Relaxed point defects in Si7Ge (I-42m)

Each is one defect in a periodic cell, named by the atoms that it adds and removes. Nearby atoms may have rearranged, and its site needn't be the most stable one. Unless it was free, the lattice is the bulk crystal's, which may come from another functional.

One Ge vacancy (Ge5Si42, charge +2), relaxed in r2SCAN:
47
Lattice="2.7344 -8.2031 -5.469 2.7344 8.2031 -5.469 8.2031 -2.7344 5.469" pbc="T T T"
Si 5.515 -2.725 -8.218
Si 8.197 -0.044 -8.213
Si 5.417 2.717 -8.211
Si 4.115 -4.093 -6.86
Si 6.803 -1.342 -6.825
Si 4.116 1.338 -6.829
Si 5.472 -5.46 -5.516
Ge 8.193 -2.743 -5.48
Si 5.453 0 -5.452
Ge 8.2 2.723 -5.461
Si 10.93 -0.005 -5.411
Si 5.467 5.466 -5.436
Si 6.811 -4.116 -4.072
Si 4.101 -1.357 -4.071
Si 9.563 -1.358 -4.079
Si 6.815 1.339 -4.084
Si 4.128 4.101 -4.082
Si 4.209 -6.725 -4.021
Si 12.216 -4.204 -4.028
Si 8.207 -5.471 -2.753
Si 10.947 -2.708 -2.752
Si 5.458 -2.735 -2.739
Si 2.717 0.031 -2.718
Si 8.193 -0.007 -2.741
Si 5.484 2.734 -2.743
Si 10.916 2.75 -2.714
Si 9.479 -9.451 -1.445
Si 6.858 -6.855 -1.414
Si 4.084 -4.098 -1.414
Si 9.555 -4.1 -1.39
Si 1.426 -1.416 -1.394
Si 6.857 -1.393 -1.385
Si 4.105 1.394 -1.39
Si 9.554 1.365 -1.393
Si 6.85 4.091 -1.391
Si 8.209 2.727 -0.058
Ge 10.935 -5.463 -0.003
Si 8.215 -2.73 -0.021
Ge 5.481 0 -0.018
Ge 10.938 0.002 -0.005
Si 9.552 -6.83 1.393
Si 6.873 -4.081 1.363
Si 4.108 -1.378 1.37
Si 9.553 -1.388 1.367
Si 6.856 1.39 1.383
Si 5.486 -2.749 2.733
Si 8.241 0.008 2.723

One Ge vacancy (Ge5Si42, charge -2, atomic moments summing to 0.8 μB), loosely relaxed in r2SCAN:
47
Lattice="2.7344 -8.2031 -5.469 2.7344 8.2031 -5.469 8.2031 -2.7344 5.469" pbc="T T T"
Si 5.447 -2.708 -8.187
Si 8.157 -0.006 -8.243
Si 5.463 2.682 -8.24
Si 4.122 -4.158 -6.852
Si 6.838 -1.369 -6.833
Si 4.105 1.365 -6.829
Si 5.478 0 -5.479
Ge 2.743 2.771 -5.452
Si 5.343 -5.601 -5.431
Ge 8.198 -2.762 -5.437
Si 3.851 -7.09 -4.182
Si 6.758 -4.189 -4.098
Si 12.558 -3.871 -4.128
Si 9.619 -1.361 -4.064
Si 4.11 -1.348 -4.101
Si 6.816 1.352 -4.072
Si 4.134 4.172 -4.062
Si 8.198 -5.486 -2.747
Si 10.984 -2.763 -2.736
Si 5.453 -2.748 -2.749
Si 2.711 -0.018 -2.74
Si 8.228 0.014 -2.725
Si 5.478 2.758 -2.717
Si 6.853 -6.899 -1.401
Si 4.036 -4.082 -1.401
Si 9.545 -4.085 -1.387
Si 6.853 -1.383 -1.389
Si 4.056 1.392 -1.386
Si 9.57 1.443 -1.369
Si 6.9 4.106 -1.369
Si 9.701 -9.668 -1.331
Si 1.259 -1.242 -1.331
Si 8.247 -8.279 -0.046
Ge 5.464 -5.472 -0.025
Ge 10.926 -5.499 -0.01
Si 2.679 -2.668 -0.046
Si 8.2 -2.736 -0.003
Ge 5.482 0.033 -0.004
Si 8.336 2.876 0.044
Si 9.529 -6.889 1.38
Si 6.839 -4.085 1.384
Si 4.079 -1.382 1.375
Si 9.549 -1.368 1.382
Si 6.919 1.453 1.351
Si 8.237 -5.436 2.73
Si 5.499 -2.689 2.738
Si 8.169 -0.004 2.728

One Ge vacancy (Ge5Si42, charge -4), loosely relaxed in r2SCAN:
47
Lattice="2.7344 -8.2031 -5.469 2.7344 8.2031 -5.469 8.2031 -2.7344 5.469" pbc="T T T"
Si 5.41 -2.669 -8.285
Si 4.141 -4.132 -6.877
Si 6.826 -1.349 -6.902
Si 4.114 1.36 -6.887
Ge 8.199 -2.733 -5.479
Si 5.468 -0.006 -5.504
Ge 2.735 2.735 -5.46
Si 5.362 -5.555 -5.422
Si 3.808 -7.112 -4.364
Si 12.613 -3.808 -4.375
Si 6.781 -4.157 -4.115
Si 4.099 -1.329 -4.082
Si 9.623 -1.343 -4.088
Si 6.811 1.344 -4.084
Si 4.131 4.153 -4.076
Si 5.398 -8.142 -2.836
Si 2.787 -5.534 -2.825
Si 11.017 -2.784 -2.827
Si 8.202 -5.472 -2.744
Si 5.456 -2.748 -2.744
Si 2.666 -0.068 -2.658
Si 8.219 -0.001 -2.73
Si 5.462 2.736 -2.719
Si 6.839 -6.886 -1.404
Si 4.048 -4.098 -1.389
Si 9.57 -4.057 -1.406
Si 6.85 -1.389 -1.371
Si 4.043 1.384 -1.369
Si 9.556 1.428 -1.37
Si 6.895 4.083 -1.377
Si 9.751 -9.739 -1.12
Si 1.187 -1.211 -1.118
Si 8.241 -8.241 -0.064
Ge 5.485 -5.46 -0.004
Ge 10.93 -5.491 -0.011
Si 2.706 -2.696 -0.049
Si 8.209 -2.743 0.019
Ge 5.464 0.015 0.023
Si 8.304 2.836 0.062
Si 9.522 -6.876 1.401
Si 6.855 -4.077 1.442
Si 4.072 -1.408 1.412
Si 9.543 -1.383 1.435
Si 6.913 1.414 1.381
Si 8.278 -5.419 2.793
Si 5.53 -2.657 2.808
Si 8.131 -0.046 2.808

One Ge vacancy (Ge5Si42, charge +1, atomic moments summing to 0.4 μB), loosely relaxed in r2SCAN:
47
Lattice="2.7344 -8.2031 -5.469 2.7344 8.2031 -5.469 8.2031 -2.7344 5.469" pbc="T T T"
Si 5.484 -2.733 -8.202
Si 8.183 -0.05 -8.225
Si 5.415 2.699 -8.227
Si 4.116 -4.107 -6.858
Si 6.805 -1.357 -6.831
Si 4.104 1.334 -6.836
Si 5.459 -5.477 -5.512
Ge 8.193 -2.748 -5.469
Si 5.46 -0.001 -5.467
Ge 2.737 2.745 -5.475
Ge 8.196 2.719 -5.464
Si 10.949 -0.029 -5.418
Si 5.443 5.49 -5.449
Si 4.159 -6.784 -4.083
Si 6.804 -4.131 -4.069
Si 12.295 -4.123 -4.055
Si 4.111 -1.359 -4.086
Si 9.576 -1.366 -4.066
Si 6.81 1.336 -4.083
Si 4.122 4.117 -4.075
Si 8.201 -5.484 -2.744
Si 5.453 -2.741 -2.738
Si 10.932 -2.744 -2.73
Si 2.737 0.03 -2.747
Si 8.202 -0.002 -2.735
Si 5.49 2.745 -2.74
Si 10.924 2.769 -2.702
Si 9.558 -9.488 -1.424
Si 6.852 -6.875 -1.414
Si 4.064 -4.102 -1.414
Si 9.541 -4.098 -1.379
Si 6.856 -1.393 -1.385
Si 1.408 -1.336 -1.39
Si 4.103 1.397 -1.397
Si 9.55 1.39 -1.379
Si 6.866 4.089 -1.377
Ge 10.932 -5.471 -0.005
Si 8.203 -2.737 -0.012
Ge 5.481 0.008 -0.018
Si 8.225 2.751 -0.015
Si 9.546 -6.831 1.396
Si 6.859 -4.082 1.372
Si 4.109 -1.379 1.37
Si 9.553 -1.382 1.361
Si 6.862 1.401 1.371
Si 5.493 -2.74 2.746
Si 8.233 0.015 2.712

One Ge vacancy (Ge5Si42, charge -1, atomic moments summing to 0.4 μB), loosely relaxed in r2SCAN:
47
Lattice="2.7344 -8.2031 -5.469 2.7344 8.2031 -5.469 8.2031 -2.7344 5.469" pbc="T T T"
Si 5.44 -2.709 -8.168
Si 8.189 -0.004 -8.193
Si 5.483 2.692 -8.21
Si 4.127 -4.163 -6.831
Si 6.832 -1.367 -6.816
Si 4.114 1.363 -6.831
Si 11.073 -0.151 -5.478
Si 5.467 0.002 -5.465
Ge 2.756 2.791 -5.48
Si 5.387 -5.571 -5.418
Ge 8.203 -2.757 -5.428
Si 3.969 -7.015 -4.111
Si 6.779 -4.177 -4.076
Si 12.471 -3.945 -4.096
Si 4.101 -1.355 -4.092
Si 9.628 -1.37 -4.058
Si 6.812 1.354 -4.075
Si 4.113 4.188 -4.063
Si 2.713 0.035 -2.762
Si 8.209 -5.496 -2.731
Si 10.972 -2.767 -2.714
Si 5.451 -2.742 -2.741
Si 8.228 0.015 -2.736
Si 5.473 2.768 -2.731
Si 6.908 -6.935 -1.38
Si 9.546 -4.095 -1.374
Si 4.002 -4.033 -1.396
Si 6.855 -1.381 -1.397
Si 1.135 -1.107 -1.415
Si 4.064 1.409 -1.387
Si 9.556 1.439 -1.379
Si 6.879 4.092 -1.362
Ge 5.448 -5.487 -0.043
Ge 10.927 -5.502 -0.004
Si 8.198 -2.733 -0.012
Si 2.595 -2.578 -0.028
Ge 5.476 0.024 -0.014
Si 8.3 2.833 0.043
Si 6.817 -4.1 1.334
Si 9.57 -1.349 1.335
Si 9.563 -6.894 1.397
Si 4.067 -1.359 1.378
Si 6.895 1.42 1.365
Si 8.188 -5.434 2.702
Si 5.468 -2.747 2.697
Si 8.217 -0.017 2.714
Si 7.054 -1.605 4.039

One Ge vacancy (Ge5Si42, charge -3, atomic moments summing to 0.4 μB), loosely relaxed in r2SCAN:
47
Lattice="2.7344 -8.2031 -5.469 2.7344 8.2031 -5.469 8.2031 -2.7344 5.469" pbc="T T T"
Si 5.396 -2.675 -8.247
Si 4.138 -4.147 -6.853
Si 6.824 -1.35 -6.884
Si 4.116 1.357 -6.88
Ge 8.204 -2.73 -5.469
Si 5.47 0 -5.5
Ge 2.74 2.755 -5.481
Si 5.408 -5.536 -5.416
Si 3.945 -7.069 -4.284
Si 12.471 -3.891 -4.263
Si 6.801 -4.149 -4.098
Si 4.112 -1.335 -4.091
Si 9.623 -1.347 -4.077
Si 6.809 1.353 -4.088
Si 4.106 4.177 -4.082
Si 5.441 -8.155 -2.779
Si 2.8 -5.542 -2.802
Si 10.974 -2.787 -2.771
Si 8.206 -5.484 -2.73
Si 5.459 -2.745 -2.742
Si 2.706 -0.014 -2.714
Si 8.218 0.01 -2.736
Si 5.459 2.757 -2.738
Si 6.882 -6.91 -1.374
Si 4.027 -4.068 -1.39
Si 9.553 -4.075 -1.376
Si 6.852 -1.384 -1.378
Si 4.063 1.405 -1.38
Si 9.548 1.436 -1.374
Si 6.876 4.079 -1.374
Si 9.757 -9.806 -1.245
Si 1.187 -1.127 -1.246
Si 8.3 -8.291 -0.03
Ge 5.476 -5.467 -0.019
Ge 10.932 -5.496 0
Si 8.198 -2.739 0.015
Si 2.651 -2.636 -0.043
Ge 5.459 0.009 0.011
Si 8.259 2.802 0.059
Si 9.554 -6.886 1.414
Si 6.837 -4.088 1.407
Si 4.064 -1.395 1.404
Si 9.557 -1.368 1.393
Si 6.89 1.392 1.386
Si 8.246 -5.416 2.768
Si 5.491 -2.704 2.76
Si 8.166 -0.05 2.783

One Si vacancy (Ge6Si41, charge +2), relaxed in r2SCAN:
47
Lattice="2.7344 -8.2031 -5.469 2.7344 8.2031 -5.469 8.2031 -2.7344 5.469" pbc="T T T"
Si 5.473 -2.762 -8.201
Si 5.388 2.788 -8.165
Si 8.296 -0.136 -8.115
Si 4.126 1.31 -6.865
Si 4.074 -4.128 -6.844
Si 6.772 -1.366 -6.837
Si 5.514 -5.41 -5.529
Ge 8.202 -2.751 -5.472
Si 5.466 0.001 -5.458
Si 10.908 -0.01 -5.452
Ge 2.745 2.748 -5.483
Ge 8.188 2.736 -5.451
Si 5.471 5.446 -5.476
Si 4.117 -1.352 -4.093
Si 9.573 -1.353 -4.074
Si 6.805 1.343 -4.072
Si 4.124 4.114 -4.086
Si 6.794 -4.131 -4.037
Si 12.287 -4.124 -4.045
Si 2.745 0.009 -2.764
Si 8.206 -5.48 -2.735
Si 5.46 -2.716 -2.732
Si 10.911 -2.745 -2.73
Si 8.201 0.005 -2.738
Si 5.465 2.748 -2.73
Si 10.93 2.765 -2.7
Si 8.215 5.465 -2.702
Si 9.556 -9.496 -1.373
Si 6.842 -6.841 -1.381
Si 4.102 -4.095 -1.402
Si 9.53 -4.084 -1.378
Si 1.448 -1.369 -1.379
Si 6.866 -1.385 -1.386
Si 4.074 1.359 -1.369
Si 9.557 1.39 -1.383
Si 6.856 4.082 -1.373
Ge 10.882 5.41 -0.053
Ge 10.926 -5.451 -0.012
Si 8.202 -2.728 -0.009
Ge 5.501 0.01 -0.019
Si 8.213 2.736 -0.018
Si 4.106 -1.388 1.326
Si 9.538 -6.841 1.351
Si 6.86 -4.068 1.373
Si 9.559 -1.39 1.365
Si 6.867 1.4 1.383
Si 8.21 0 2.704

One Si vacancy (Ge6Si41, charge -2), relaxed in r2SCAN:
47
Lattice="2.7344 -8.2031 -5.469 2.7344 8.2031 -5.469 8.2031 -2.7344 5.469" pbc="T T T"
Si 5.465 -2.57 -8.031
Si 7.992 0.027 -7.997
Si 4.117 -4.125 -6.878
Si 4.357 1.13 -6.881
Si 6.097 -0.606 -6.144
Si 5.485 -5.47 -5.507
Ge 2.751 -2.753 -5.463
Ge 7.967 -2.519 -5.486
Si 10.923 0.008 -5.466
Ge 2.856 2.673 -5.472
Si 5.448 5.476 -5.427
Si 4.336 -1.36 -4.294
Si 6.817 1.171 -4.28
Si 4.152 -6.789 -4.087
Si 12.282 -4.156 -4.092
Si 6.831 -4.133 -4.084
Si 9.582 -1.359 -4.078
Si 4.085 4.179 -3.995
Si 2.733 -5.463 -2.751
Si 10.958 -2.743 -2.758
Si 2.85 -0.06 -2.847
Si 5.501 2.664 -2.833
Si 8.226 -5.484 -2.749
Si 5.451 -2.764 -2.748
Si 8.207 0.01 -2.747
Si 8.153 5.49 -2.719
Si 9.541 -9.549 -1.372
Si 6.85 -6.841 -1.397
Si 4.067 -4.077 -1.354
Si 9.567 -4.093 -1.39
Si 1.435 -1.379 -1.411
Si 6.838 -1.395 -1.382
Si 4.096 1.376 -1.429
Si 9.568 1.363 -1.379
Si 6.749 4.117 -1.394
Ge 5.484 -5.466 0.012
Si 8.211 -2.739 -0.016
Ge 0.019 0.001 -0.005
Ge 5.415 -0.019 0.026
Si 8.181 2.742 -0.019
Si 9.533 -6.845 1.389
Si 6.838 -4.05 1.398
Si 9.599 -1.418 1.363
Si 6.866 1.362 1.369
Si 3.957 -1.334 1.498
Si 8.196 -5.455 2.74
Si 8.224 -0.035 2.716

One Si vacancy (Ge6Si41, charge -4), loosely relaxed in r2SCAN:
47
Lattice="2.7344 -8.2031 -5.469 2.7344 8.2031 -5.469 8.2031 -2.7344 5.469" pbc="T T T"
Si 5.476 -2.735 -8.2
Si 4.464 1.663 -7.163
Si 4.123 -4.115 -6.8
Si 6.826 -1.318 -6.844
Si 5.412 0.069 -5.561
Ge 2.815 2.677 -5.569
Ge 2.811 -8.15 -5.411
Si 5.401 -5.541 -5.396
Ge 8.194 -2.732 -5.449
Si 6.775 -4.129 -4.071
Si 12.291 -4.091 -4.076
Si 4.147 -1.348 -4.118
Si 9.632 -1.347 -4.076
Si 6.827 1.339 -4.14
Si 4.116 4.137 -4.129
Si 3.932 -6.636 -3.81
Si 5.453 -8.169 -2.782
Si 5.468 2.726 -2.772
Si 8.197 -5.456 -2.714
Si 5.36 -2.814 -2.685
Si 11.045 -2.642 -2.666
Si 2.73 -0.021 -2.75
Si 8.201 -0.002 -2.746
Si 3.747 -4.378 -1.688
Si 9.604 -4.063 -1.382
Si 1.363 -1.404 -1.369
Si 6.827 -1.421 -1.41
Si 4.058 1.402 -1.378
Si 9.572 1.392 -1.381
Si 6.849 4.08 -1.382
Si 9.545 -9.544 -1.321
Si 6.858 -6.875 -1.344
Ge 5.39 -5.397 -0.111
Si 2.788 -2.803 -0.103
Si 8.205 -2.74 -0.01
Ge 5.458 -0.013 -0.007
Si 8.214 2.734 0.001
Si 8.272 -8.129 0.084
Ge 10.867 -5.523 0.083
Si 6.839 -4.106 1.361
Si 4.051 -1.416 1.372
Si 9.567 -1.368 1.363
Si 6.852 1.39 1.395
Si 9.758 -7.063 1.681
Si 8.236 -5.508 2.673
Si 5.483 -2.726 2.73
Si 8.21 -0.006 2.757

One Si vacancy (Ge6Si41, charge +1, atomic moments summing to 0.4 μB), loosely relaxed in r2SCAN:
47
Lattice="2.7344 -8.2031 -5.469 2.7344 8.2031 -5.469 8.2031 -2.7344 5.469" pbc="T T T"
Si 5.474 -2.734 -8.211
Si 8.319 -0.153 -8.054
Si 5.329 2.843 -8.06
Si 4.076 -4.155 -6.892
Si 6.793 -1.398 -6.811
Si 4.096 1.309 -6.823
Ge 3.031 -7.905 -5.455
Si 5.205 -5.713 -5.52
Si 5.472 -0.017 -5.46
Ge 2.737 2.769 -5.458
Ge 8.133 -2.842 -5.431
Si 10.91 -0.045 -5.439
Ge 8.195 2.73 -5.436
Si 6.643 -4.294 -4.098
Si 12.439 -3.974 -4.099
Si 4.108 -1.391 -4.132
Si 9.544 -1.394 -4.072
Si 6.797 1.337 -4.062
Si 4.142 4.137 -4.074
Si 8.167 -5.504 -2.769
Si 5.444 -2.766 -2.767
Si 2.756 -0.018 -2.811
Si 10.936 -2.749 -2.744
Si 8.201 -0.004 -2.733
Si 5.464 2.747 -2.717
Si 9.595 -9.488 -1.368
Si 4.099 -4.07 -1.356
Si 9.52 -4.106 -1.42
Si 6.844 -1.405 -1.413
Si 1.456 -1.332 -1.38
Si 4.038 1.36 -1.403
Si 9.559 1.403 -1.382
Si 6.864 4.093 -1.371
Si 6.864 -6.856 -1.346
Ge 10.909 -5.493 -0.051
Si 2.745 -2.71 0.018
Si 8.201 -2.738 -0.037
Ge 5.494 0.031 -0.049
Si 8.29 2.825 -0.01
Si 6.884 1.446 1.329
Si 9.526 -6.845 1.369
Si 6.87 -4.067 1.381
Si 4.141 -1.365 1.362
Si 9.542 -1.394 1.353
Si 8.176 0.022 2.658
Si 8.212 -5.423 2.785
Si 5.509 -2.724 2.781

One Si vacancy (Ge6Si41, charge -1, atomic moments summing to 0.4 μB), loosely relaxed in r2SCAN:
47
Lattice="2.7344 -8.2031 -5.469 2.7344 8.2031 -5.469 8.2031 -2.7344 5.469" pbc="T T T"
Si 5.468 -2.597 -8.092
Si 7.986 0.018 -8.044
Si 4.138 -4.111 -6.859
Si 4.352 1.141 -6.887
Si 6.095 -0.591 -6.121
Si 5.494 -5.468 -5.492
Ge 2.76 -2.737 -5.47
Ge 7.966 -2.529 -5.479
Si 10.922 0.006 -5.472
Ge 2.846 2.669 -5.475
Ge 8.197 2.728 -5.469
Si 5.456 5.475 -5.447
Si 4.337 -1.357 -4.252
Si 6.818 1.184 -4.235
Si 4.127 -6.787 -4.102
Si 6.839 -4.139 -4.073
Si 12.282 -4.128 -4.107
Si 9.587 -1.36 -4.082
Si 4.11 4.166 -4.024
Si 2.724 -5.458 -2.76
Si 10.951 -2.746 -2.751
Si 2.845 -0.046 -2.834
Si 5.487 2.669 -2.812
Si 8.217 -5.499 -2.739
Si 5.475 -2.764 -2.735
Si 8.211 -0.011 -2.734
Si 8.155 5.492 -2.725
Si 9.545 -9.537 -1.385
Si 6.83 -6.858 -1.385
Si 4.064 -4.079 -1.37
Si 9.563 -4.095 -1.384
Si 1.433 -1.382 -1.419
Si 6.843 -1.4 -1.363
Si 4.093 1.375 -1.413
Si 9.57 1.366 -1.385
Si 6.757 4.122 -1.395
Si 8.208 -2.749 -0.003
Ge 0.017 0.009 -0.028
Ge 5.422 -0.014 0.032
Si 8.18 2.741 -0.012
Si 9.536 -6.836 1.381
Si 6.827 -4.062 1.398
Si 9.599 -1.416 1.368
Si 6.867 1.365 1.378
Si 3.964 -1.346 1.481
Si 8.193 -5.455 2.734
Si 8.236 -0.021 2.715

One Si vacancy (Ge6Si41, charge -3, atomic moments summing to 0.4 μB), loosely relaxed in r2SCAN:
47
Lattice="2.7344 -8.2031 -5.469 2.7344 8.2031 -5.469 8.2031 -2.7344 5.469" pbc="T T T"
Si 5.471 -2.72 -8.218
Si 4.294 1.574 -7.02
Si 6.796 -1.29 -6.86
Si 4.125 -4.105 -6.837
Ge 8.189 -2.698 -5.467
Si 5.388 0.056 -5.522
Ge 2.764 2.684 -5.508
Ge 2.797 -8.144 -5.421
Si 5.446 -5.488 -5.449
Si 6.799 -4.108 -4.083
Si 12.282 -4.07 -4.071
Si 4.141 -1.372 -4.092
Si 9.617 -1.342 -4.074
Si 6.821 1.337 -4.127
Si 4.122 4.135 -4.122
Si 3.955 -6.55 -3.936
Si 5.4 -8.11 -2.788
Si 5.474 2.732 -2.767
Si 8.198 -5.462 -2.727
Si 5.403 -2.804 -2.679
Si 10.993 -2.664 -2.661
Si 2.739 -0.028 -2.734
Si 8.201 0.006 -2.737
Si 3.921 -4.352 -1.593
Si 6.85 -6.873 -1.368
Si 9.586 -4.082 -1.38
Si 1.393 -1.419 -1.357
Si 6.845 -1.416 -1.4
Si 4.077 1.4 -1.385
Si 9.574 1.396 -1.378
Si 6.844 4.099 -1.386
Si 9.536 -9.559 -1.347
Si 2.808 -2.821 -0.089
Si 8.23 -8.168 0.028
Ge 5.449 -5.424 -0.049
Si 8.206 -2.752 0
Ge 5.462 -0.016 -0.005
Si 8.215 2.753 -0.005
Ge 10.885 -5.529 0.061
Si 6.876 -4.129 1.395
Si 4.025 -1.391 1.373
Si 9.555 -1.39 1.39
Si 6.858 1.392 1.385
Si 9.734 -7.118 1.54
Si 8.291 -5.549 2.695
Si 5.477 -2.727 2.715
Si 8.199 -0.012 2.751

One interstitial Ge atom (Ge7Si42, charge +2), relaxed in r2SCAN:
49
Lattice="2.7344 -8.2031 -5.469 2.7344 8.2031 -5.469 8.2031 -2.7344 5.469" pbc="T T T"
Si 5.495 -2.71 -8.185
Si 4.156 1.323 -6.868
Si 4.161 -4.096 -6.831
Si 6.836 -1.329 -6.833
Ge 2.766 -8.19 -5.462
Si 5.477 -5.467 -5.466
Ge 2.741 -2.734 -5.474
Ge 8.212 -2.716 -5.462
Si 5.487 0.002 -5.464
Ge 2.842 2.761 -5.474
Si 4.143 -6.811 -4.078
Si 6.821 -4.112 -4.098
Si 12.328 -4.095 -4.058
Si 4.139 -1.352 -4.098
Si 9.618 -1.351 -4.087
Si 6.81 1.369 -4.085
Si 4.159 4.166 -4.046
Si 5.412 -2.799 -2.779
Si 8.217 0.016 -2.79
Si 5.478 -8.193 -2.725
Si 2.749 -5.477 -2.738
Si 8.138 -5.402 -2.668
Si 10.948 -2.732 -2.733
Si 2.835 -0.044 -2.677
Si 5.496 2.756 -2.724
Si 9.556 -9.558 -1.354
Si 6.853 -6.862 -1.357
Si 4.072 -4.103 -1.362
Si 9.576 -4.07 -1.374
Si 6.801 -1.445 -1.446
Si 4.103 1.435 -1.383
Si 9.638 1.484 -1.445
Si 6.858 4.112 -1.373
Si 1.425 -1.372 -1.35
Si 8.219 -8.191 0.006
Ge 5.482 -5.468 0.003
Si 8.22 -2.766 0.013
Si 2.759 -2.734 0.004
Ge 5.408 -0.004 0.018
Ge 8.22 0.016 0.015
Si 8.226 2.806 0.014
Si 9.583 -6.861 1.379
Si 6.849 -4.074 1.39
Si 4.071 -1.408 1.427
Si 9.642 -1.433 1.465
Si 6.812 1.467 1.474
Si 8.298 -5.393 2.671
Si 5.491 -2.729 2.75
Si 8.23 0.009 2.808

One interstitial Ge atom (Ge7Si42, charge -2), loosely relaxed in r2SCAN:
49
Lattice="2.7344 -8.2031 -5.469 2.7344 8.2031 -5.469 8.2031 -2.7344 5.469" pbc="T T T"
Si 5.518 -2.732 -8.227
Si 4.159 -4.101 -6.857
Si 6.843 -1.332 -6.869
Si 4.176 1.346 -6.863
Si 5.527 -5.426 -5.478
Ge 2.759 -2.722 -5.471
Ge 8.237 -2.72 -5.479
Si 5.507 0 -5.486
Ge 2.75 2.719 -5.485
Si 5.47 5.488 -5.441
Ge 13.031 -1.86 -4.533
Si 12.266 -4.172 -4.055
Si 6.857 -4.098 -4.082
Si 4.165 -1.33 -4.092
Si 9.63 -1.344 -4.09
Si 6.841 1.34 -4.085
Si 4.134 4.11 -4.101
Si 4.271 -6.689 -3.98
Si 5.488 2.725 -2.751
Si 8.187 5.449 -2.75
Si 5.53 -8.199 -2.711
Si 8.22 -5.472 -2.731
Si 2.827 -5.385 -2.653
Si 5.498 -2.717 -2.725
Si 10.941 -2.728 -2.72
Si 2.786 0.018 -2.743
Si 8.229 -0.014 -2.737
Si 1.504 -1.511 -1.51
Si 9.503 -9.515 -1.443
Si 6.875 -6.838 -1.354
Si 9.536 -4.07 -1.357
Si 6.882 -1.385 -1.37
Si 4.114 1.4 -1.378
Si 9.585 1.369 -1.409
Si 6.864 4.065 -1.383
Si 4.122 -3.995 -1.299
Ge 10.261 4.578 -0.983
Si 8.224 -8.197 -0.024
Ge 5.496 -5.448 0.005
Si 8.196 -2.752 0.027
Ge 5.463 -0.021 0.007
Si 8.21 2.691 -0.019
Si 9.626 -6.937 1.334
Si 6.885 -4.105 1.426
Si 4.064 -1.395 1.385
Si 9.565 -1.394 1.386
Si 6.855 1.354 1.384
Si 8.279 -5.576 2.637
Si 8.237 0.006 2.742

One interstitial Ge atom (Ge7Si42, charge -1, atomic moments summing to 0.3 μB), loosely relaxed in r2SCAN:
49
Lattice="2.7344 -8.2031 -5.469 2.7344 8.2031 -5.469 8.2031 -2.7344 5.469" pbc="T T T"
Si 5.528 -2.74 -8.211
Si 4.156 -4.105 -6.856
Si 6.848 -1.336 -6.854
Si 4.176 1.358 -6.849
Si 5.524 -5.434 -5.48
Ge 2.762 -2.724 -5.477
Ge 8.234 -2.727 -5.472
Si 5.507 0.003 -5.476
Ge 2.753 2.725 -5.48
Si 5.476 5.484 -5.438
Ge 12.992 -1.831 -4.561
Si 6.855 -4.105 -4.08
Si 9.628 -1.352 -4.089
Si 4.159 -1.336 -4.092
Si 6.849 1.345 -4.085
Si 4.141 4.107 -4.095
Si 4.259 -6.694 -3.986
Si 12.259 -4.194 -4.032
Si 8.195 5.444 -2.761
Si 5.519 -8.202 -2.71
Si 8.222 -5.473 -2.732
Si 2.831 -5.385 -2.651
Si 5.502 -2.719 -2.729
Si 10.955 -2.724 -2.715
Si 2.781 0.015 -2.747
Si 8.231 -0.013 -2.739
Si 5.49 2.722 -2.746
Si 9.496 -9.496 -1.468
Si 1.504 -1.505 -1.497
Si 6.867 -6.835 -1.363
Si 9.544 -4.075 -1.359
Si 6.882 -1.383 -1.375
Si 4.11 1.392 -1.378
Si 9.592 1.371 -1.413
Si 6.866 4.069 -1.384
Si 4.129 -3.995 -1.303
Ge 10.244 4.565 -0.936
Si 8.219 -8.197 -0.021
Ge 5.494 -5.447 0
Si 8.201 -2.747 0.018
Ge 5.464 -0.023 0.002
Si 8.212 2.693 -0.028
Si 9.632 -6.932 1.332
Si 6.889 -4.109 1.41
Si 4.066 -1.386 1.389
Si 9.57 -1.394 1.38
Si 6.852 1.357 1.379
Si 8.286 -5.568 2.639
Si 8.24 0.011 2.727

One interstitial Si atom (Ge6Si43, charge -2), loosely relaxed in r2SCAN:
49
Lattice="2.7344 -8.2031 -5.469 2.7344 8.2031 -5.469 8.2031 -2.7344 5.469" pbc="T T T"
Si 5.516 -2.734 -8.236
Si 4.153 -4.103 -6.863
Si 6.84 -1.334 -6.871
Si 4.178 1.344 -6.87
Si 5.536 -5.418 -5.486
Ge 2.752 -2.721 -5.476
Ge 8.241 -2.719 -5.482
Si 5.501 -0.001 -5.483
Ge 2.751 2.717 -5.492
Si 5.456 5.497 -5.442
Ge 13.067 -1.867 -4.537
Si 12.284 -4.173 -4.095
Si 6.863 -4.097 -4.084
Si 4.153 -1.333 -4.087
Si 9.635 -1.345 -4.094
Si 6.841 1.342 -4.088
Si 4.133 4.104 -4.102
Si 4.294 -6.678 -3.975
Si 5.49 2.723 -2.751
Si 5.539 -8.201 -2.707
Si 8.219 -5.476 -2.731
Si 2.825 -5.381 -2.66
Si 5.497 -2.72 -2.729
Si 10.957 -2.735 -2.743
Si 2.766 0.016 -2.734
Si 8.231 -0.013 -2.743
Si 8.204 5.439 -2.736
Si 1.443 -1.47 -1.467
Si 9.525 -9.551 -1.429
Si 9.539 -4.067 -1.369
Si 6.88 -1.384 -1.376
Si 4.113 1.396 -1.382
Si 9.585 1.372 -1.411
Si 6.869 4.06 -1.381
Si 6.881 -6.839 -1.345
Si 4.113 -3.989 -1.302
Si 10.246 4.599 -0.943
Si 8.239 -8.203 -0.022
Ge 5.492 -5.442 0.003
Si 8.197 -2.751 0.019
Ge 5.455 -0.03 0.007
Si 8.21 2.683 -0.02
Si 9.617 -6.92 1.345
Si 6.887 -4.104 1.424
Si 4.066 -1.409 1.393
Si 9.566 -1.393 1.38
Si 6.847 1.344 1.384
Si 8.268 -5.55 2.656
Si 8.232 -0.007 2.742
